Relaxed structures from a DFT study of these cases:
- Co (P63/mmc)
- pseudomorphic Co on Pt(111)

They can include metastable forms and reference structures, such as a clean host or a free molecule. Learned potentials proposed many of the starting structures, and made any amorphous part.

Whole layers (CoPt8, net moment 3 μB), relaxed in r2SCAN+rVV10 with the first 2 atoms held:
9
Lattice="2.7759 0 0 1.3879 2.404 0 0 0 37.9" pbc="T T F"
Pt 1.388 0.801 2
Pt 2.776 1.603 4.266
Pt 2.775 0 6.521
Pt 1.386 0.802 8.779
Pt 2.772 1.605 11.045
Pt 2.773 0.003 13.316
Pt 1.388 0.796 15.6
Pt 2.786 1.577 17.926
Co 1.394 2.395 19.926

Whole layers (CoPt8, net moment 3.5 μB), relaxed in r2SCAN+rVV10 with the first 2 atoms held:
9
Lattice="2.7759 0 0 1.3879 2.404 0 0 0 37.9" pbc="T T F"
Pt 1.388 0.801 2
Pt 2.776 1.603 4.266
Pt 4.163 2.403 6.521
Pt 1.385 0.799 8.781
Pt 2.772 1.598 11.048
Pt 1.388 2.403 13.318
Pt 1.395 0.811 15.598
Pt 2.789 1.626 17.93
Co 1.378 0.855 19.944

Whole layers (CoPt8, net moment 2.4 μB), relaxed in PBEsol with the first 2 atoms held:
9
Lattice="2.7707 0 0 1.3854 2.3995 0 0 0 37.8295" pbc="T T F"
Pt 1.385 0.8 1.996
Pt 2.771 1.6 4.259
Pt 2.771 0.001 6.508
Pt 1.385 0.801 8.762
Pt 2.771 1.601 11.025
Pt 2.771 0.002 13.291
Pt 1.385 0.803 15.569
Pt 2.77 1.603 17.881
Co 2.771 0.002 19.843

Whole layers (CoPt8, net moment 2.4 μB), relaxed in rev-vdW-DF2 with the first 2 atoms held:
9
Lattice="2.7964 0 0 1.3982 2.4218 0 0 0 38.1801" pbc="T T F"
Pt 1.398 0.807 2.015
Pt 2.796 1.615 4.298
Pt 1.399 2.419 6.569
Pt 1.4 0.802 8.844
Pt 2.798 1.607 11.127
Pt 1.4 2.414 13.415
Pt 1.399 0.8 15.716
Pt 2.797 1.607 18.053
Co 1.399 2.412 20.034

Whole layers (CoPt8, net moment 2.5 μB), relaxed in RPBE with the first 2 atoms held:
9
Lattice="2.8235 0 0 1.4117 2.4452 0 0 0 38.5496" pbc="T T F"
Pt 1.412 0.815 2.034
Pt 2.823 1.63 4.34
Pt 0 0 6.631
Pt 1.412 0.815 8.928
Pt 2.823 1.629 11.233
Pt 1.412 2.443 13.544
Pt 1.413 0.812 15.868
Pt 2.825 1.626 18.232
Co 1.414 2.44 20.235

Whole layers (Co2Pt8, net moment 5 μB), relaxed in r2SCAN+rVV10 with the first 2 atoms held:
10
Lattice="2.7759 0 0 1.3879 2.404 0 0 0 37.9" pbc="T T F"
Pt 1.388 0.801 2
Pt 2.776 1.603 4.266
Pt 2.775 0.001 6.521
Pt 1.388 0.803 8.779
Pt 2.775 1.605 11.044
Pt 2.775 0.005 13.315
Pt 1.386 0.811 15.598
Pt 2.772 1.623 17.917
Co 2.767 0.031 19.968
Co 1.375 0.848 21.678

Whole layers (Co2Pt8, net moment 4.2 μB), relaxed in r2SCAN+rVV10 with the first 2 atoms held:
10
Lattice="2.7759 0 0 1.3879 2.404 0 0 0 37.9" pbc="T T F"
Pt 1.388 0.801 2
Pt 2.776 1.603 4.266
Pt 4.162 2.403 6.521
Pt 1.385 0.799 8.779
Pt 2.772 1.599 11.043
Pt 4.159 2.399 13.313
Pt 1.382 0.796 15.598
Pt 2.769 1.597 17.925
Co 4.157 2.398 19.977
Co 2.769 1.597 21.71

Whole layers (Co2Pt8, net moment 4 μB), relaxed in PBEsol with the first 2 atoms held:
10
Lattice="2.7707 0 0 1.3854 2.3995 0 0 0 37.8295" pbc="T T F"
Pt 1.385 0.8 1.996
Pt 2.771 1.6 4.259
Pt 0 0 6.508
Pt 1.385 0.8 8.762
Pt 2.771 1.6 11.023
Pt 0 0 13.288
Pt 1.386 0.8 15.565
Pt 2.772 1.601 17.876
Co 0.002 0.002 19.913
Co 2.773 1.602 21.643

Whole layers (Co2Pt8, net moment 4 μB), relaxed in rev-vdW-DF2 with the first 2 atoms held:
10
Lattice="2.7964 0 0 1.3982 2.4218 0 0 0 38.1801" pbc="T T F"
Pt 1.398 0.807 2.015
Pt 2.796 1.615 4.298
Pt 4.194 2.421 6.569
Pt 1.397 0.807 8.844
Pt 2.795 1.614 11.125
Pt 4.192 2.421 13.412
Pt 1.395 0.806 15.711
Pt 2.792 1.612 18.047
Co 4.19 2.419 20.1
Co 2.792 1.612 21.842

Whole layers (Co2Pt8, net moment 4.2 μB), relaxed in RPBE with the first 2 atoms held:
10
Lattice="2.8235 0 0 1.4117 2.4452 0 0 0 38.5496" pbc="T T F"
Pt 1.412 0.815 2.034
Pt 2.823 1.63 4.34
Pt 0 0 6.631
Pt 1.412 0.816 8.928
Pt 2.825 1.631 11.231
Pt 0.002 0.002 13.539
Pt 1.414 0.818 15.862
Pt 2.826 1.633 18.226
Co 0.004 0.004 20.309
Co 2.828 1.635 22.091

Whole layers (Co3Pt8, net moment 5.9 μB), relaxed in r2SCAN+rVV10 with the first 2 atoms held:
11
Lattice="2.7759 0 0 1.3879 2.404 0 0 0 37.9" pbc="T T F"
Pt 1.388 0.801 2
Pt 2.776 1.603 4.266
Pt 1.388 2.404 6.521
Pt 1.388 0.801 8.78
Pt 2.777 1.602 11.045
Pt 1.39 2.404 13.314
Pt 1.391 0.802 15.599
Pt 2.778 1.609 17.93
Co 2.778 0.004 19.976
Co 2.778 1.588 21.788
Co 1.391 2.403 23.536

Whole layers (Co3Pt8, net moment 6.2 μB), relaxed in r2SCAN+rVV10 with the first 2 atoms held:
11
Lattice="2.7759 0 0 1.3879 2.404 0 0 0 37.9" pbc="T T F"
Pt 1.388 0.801 2
Pt 2.776 1.603 4.266
Pt 0 0 6.521
Pt 1.388 0.802 8.779
Pt 2.776 1.604 11.044
Pt 2.776 0.001 13.314
Pt 1.387 0.801 15.599
Pt 2.774 1.601 17.929
Co 4.162 2.403 19.968
Co 2.774 1.601 21.788
Co 1.386 0.8 23.5

Whole layers (Co3Pt8, net moment 5.8 μB), relaxed in PBEsol with the first 2 atoms held:
11
Lattice="2.7707 0 0 1.3854 2.3995 0 0 0 37.8295" pbc="T T F"
Pt 1.385 0.8 1.996
Pt 2.771 1.6 4.259
Pt 1.386 2.399 6.508
Pt 1.385 0.8 8.762
Pt 2.771 1.599 11.022
Pt 0 0 13.287
Pt 1.386 0.8 15.562
Pt 2.771 1.6 17.872
Co 0 0.001 19.898
Co 2.771 1.6 21.715
Co 2.771 0.002 23.448

Whole layers (Co3Pt8, net moment 5.8 μB), relaxed in rev-vdW-DF2 with the first 2 atoms held:
11
Lattice="2.7964 0 0 1.3982 2.4218 0 0 0 38.1801" pbc="T T F"
Pt 1.398 0.807 2.015
Pt 2.796 1.615 4.298
Pt 0 0.001 6.568
Pt 1.399 0.808 8.843
Pt 2.797 1.616 11.124
Pt 0.001 0.001 13.41
Pt 1.399 0.809 15.709
Pt 2.797 1.616 18.045
Co 2.797 0.002 20.087
Co 2.797 1.617 21.914
Co 2.797 0.002 23.661

Whole layers (Co3Pt8, net moment 6 μB), relaxed in RPBE with the first 2 atoms held:
11
Lattice="2.8235 0 0 1.4117 2.4452 0 0 0 38.5496" pbc="T T F"
Pt 1.412 0.815 2.034
Pt 2.823 1.63 4.34
Pt 0 0 6.631
Pt 1.412 0.815 8.928
Pt 2.823 1.63 11.232
Pt 0 0 13.54
Pt 1.411 0.815 15.862
Pt 2.823 1.63 18.228
Co 0 0 20.302
Co 2.823 1.63 22.175
Co 0 0 23.958

Whole layers (CoPt8, net moment 2.5 μB), relaxed in r2SCAN+rVV10 with the first 2 atoms held:
9
Lattice="2.7759 0 0 1.3879 2.404 0 0 0 37.9" pbc="T T F"
Pt 1.388 0.801 2
Pt 2.776 1.603 4.266
Pt 4.163 2.403 6.521
Pt 1.387 0.801 8.778
Pt 2.778 1.604 11.047
Pt 0.005 0.003 13.335
Pt 1.401 0.809 15.672
Co 2.8 1.617 17.708
Pt 0.035 0.021 19.745

Whole layers (CoPt8, net moment 2.5 μB), relaxed in r2SCAN+rVV10 with the first 2 atoms held:
9
Lattice="2.7759 0 0 1.3879 2.404 0 0 0 37.9" pbc="T T F"
Pt 1.388 0.801 2
Pt 2.776 1.603 4.266
Pt 0.001 0.001 6.52
Pt 1.39 0.801 8.777
Pt 2.779 1.595 11.045
Pt 1.392 2.384 13.334
Pt 1.393 0.767 15.669
Co 2.781 1.564 17.705
Pt 1.393 0.784 19.745

Whole layers (CoPt8, net moment 2.7 μB), relaxed in PBEsol with the first 2 atoms held:
9
Lattice="2.7707 0 0 1.3854 2.3995 0 0 0 37.8295" pbc="T T F"
Pt 1.385 0.8 1.996
Pt 2.771 1.6 4.259
Pt 4.155 2.399 6.508
Pt 1.383 0.798 8.761
Pt 2.767 1.597 11.026
Pt 4.15 2.396 13.305
Pt 1.378 0.795 15.617
Co 2.762 1.594 17.634
Pt 4.146 2.393 19.661

Whole layers (CoPt8, net moment 2.7 μB), relaxed in rev-vdW-DF2 with the first 2 atoms held:
9
Lattice="2.7964 0 0 1.3982 2.4218 0 0 0 38.1801" pbc="T T F"
Pt 1.398 0.807 2.015
Pt 2.796 1.615 4.298
Pt 0.001 0.001 6.568
Pt 1.401 0.809 8.842
Pt 2.801 1.617 11.128
Pt 0.006 0.004 13.43
Pt 1.406 0.812 15.768
Co 2.804 1.619 17.8
Pt 0.009 0.005 19.845

Whole layers (CoPt8, net moment 2.8 μB), relaxed in RPBE with the first 2 atoms held:
9
Lattice="2.8235 0 0 1.4117 2.4452 0 0 0 38.5496" pbc="T T F"
Pt 1.412 0.815 2.034
Pt 2.823 1.63 4.34
Pt 0.001 0.001 6.631
Pt 1.415 0.817 8.927
Pt 2.827 1.632 11.235
Pt 0.006 0.003 13.559
Pt 1.416 0.818 15.926
Co 2.83 1.634 17.992
Pt 0.011 0.006 20.068
